Relaxed structures from a DFT study of the aqueous cleavage of the Si-Ge bond of Si(GeH3)(OH)2-GeH3 (a cluster model of SiGe) by water (helped by HF); 3 further explicit waters

They can include metastable forms and fragments. Learned potentials proposed many of the starting structures.

The reactants' complex (1 F, 2 Ge, 17 H, 6 O and 1 Si atoms, singlet), relaxed in B3LYP-D4 in a continuum of water:
27
pbc="F F F"
O -0.148 0.944 -0.77
Si -0.033 0.979 0.889
O -0.028 -0.57 1.495
Ge 2.024 2.116 1.351
Ge -1.973 1.993 1.859
O -2.293 -2.033 0.756
F 1.711 -2.282 0.446
O 2.082 0.432 -2.313
O -1.46 -1.249 -1.7
O 1.143 -2.047 -1.842
H -0.727 0.244 -1.172
H -1.517 -1.58 1.158
H 2.169 2.379 2.864
H 3.233 1.272 0.892
H 2.081 3.475 0.623
H -3.255 1.246 1.43
H -1.902 1.978 3.401
H -2.102 3.462 1.404
H -2.17 -2.973 0.957
H 1.46 -2.192 -0.601
H 0.673 -1.196 1.18
H 1.983 0.784 -3.211
H 1.314 0.786 -1.807
H -2.117 -1.298 -2.411
H -1.885 -1.626 -0.886
H 0.169 -1.855 -1.865
H 1.565 -1.189 -2.126

The products' complex (1 F, 2 Ge, 17 H, 6 O and 1 Si atoms, singlet), relaxed in B3LYP-D4 in a continuum of water:
27
pbc="F F F"
O 1.633 -0.201 0.273
Si 0.863 0.479 -0.997
O 0.789 2.115 -0.917
Ge 2.025 -0.102 -2.989
Ge -0.212 -3.668 -0.284
O -2.078 -0.67 1.34
F 1.313 0.727 2.74
O -0.961 1.352 2.665
O -0.985 3.332 0.783
O -0.682 -0.15 -0.973
H 0.9 -3.15 -1.209
H 0.146 2.561 -0.311
H 1.205 0.302 -4.232
H 3.386 0.62 -3.064
H 2.282 -1.62 -3.06
H -0.087 -3.004 1.098
H -1.587 -3.339 -0.889
H -0.078 -5.195 -0.127
H -1.78 -1.528 1.68
H 1.521 0.145 1.192
H -0.68 4.196 1.104
H -1.428 0.586 2.219
H -1.025 2.106 2.025
H -1.851 3.503 0.379
H 0.265 1.026 2.728
H -1.302 0.137 -1.662
H -1.592 -0.559 0.489

An intermediate (1 F, 2 Ge, 17 H, 6 O and 1 Si atoms, singlet), relaxed in B3LYP-D4 in a continuum of water:
27
pbc="F F F"
O 0.564 0.747 -0.526
Si 1.384 -0.451 0.295
O 0.354 -1.627 0.769
Ge 2.647 0.487 2.084
Ge -1.688 2.231 1.816
O 0.731 -1.952 -3.08
F -2.969 -0.959 -1.304
O 2.308 -1.215 -0.848
O -2.28 -0.872 0.993
O -0.87 -0.065 -2.544
H 0.132 1.462 -0.001
H -0.595 -1.406 0.923
H 3.693 1.483 1.548
H 1.699 1.232 3.042
H 3.374 -0.623 2.866
H -1.056 2.809 3.159
H -0.458 2.719 0.894
H -2.582 3.51 1.494
H -0.274 -0.862 -2.856
H 1.398 -1.797 -2.372
H -2.708 -0.924 -0.299
H 1.209 -1.844 -3.918
H 3.122 -0.781 -1.151
H -2.193 0.096 1.318
H -2.885 -1.317 1.611
H -0.349 0.354 -1.779
H -1.707 -0.435 -2.136

An intermediate (1 F, 2 Ge, 17 H, 6 O and 1 Si atoms, singlet), relaxed in B3LYP-D4 in a continuum of water:
27
pbc="F F F"
O -1.007 -1.874 1.234
Si -1.157 -0.532 0.236
O -0.492 0.922 0.799
Ge -1.51 -0.792 -2.137
Ge -3.52 0.01 0.792
O 2.413 -1.154 1.894
F 3.404 1.384 1.766
O 0.765 -1.019 -0.189
O 2.045 0.533 -2.055
O 1.812 2.135 0.16
H -1.779 -2.055 1.789
H -1.126 1.543 1.188
H -3.014 -0.747 -2.491
H -0.949 -2.123 -2.693
H -0.831 0.345 -2.941
H -3.838 0.38 2.274
H -4.5 -1.155 0.467
H -4.072 1.212 -0.03
H 0.945 1.719 0.422
H 1.375 -1.077 0.606
H 1.915 -1.258 2.719
H 2.82 -0.261 1.951
H 1.234 -0.473 -0.868
H 1.458 0.698 -2.811
H 2.877 0.208 -2.433
H 2.71 1.73 1.051
H 2.02 1.699 -0.699
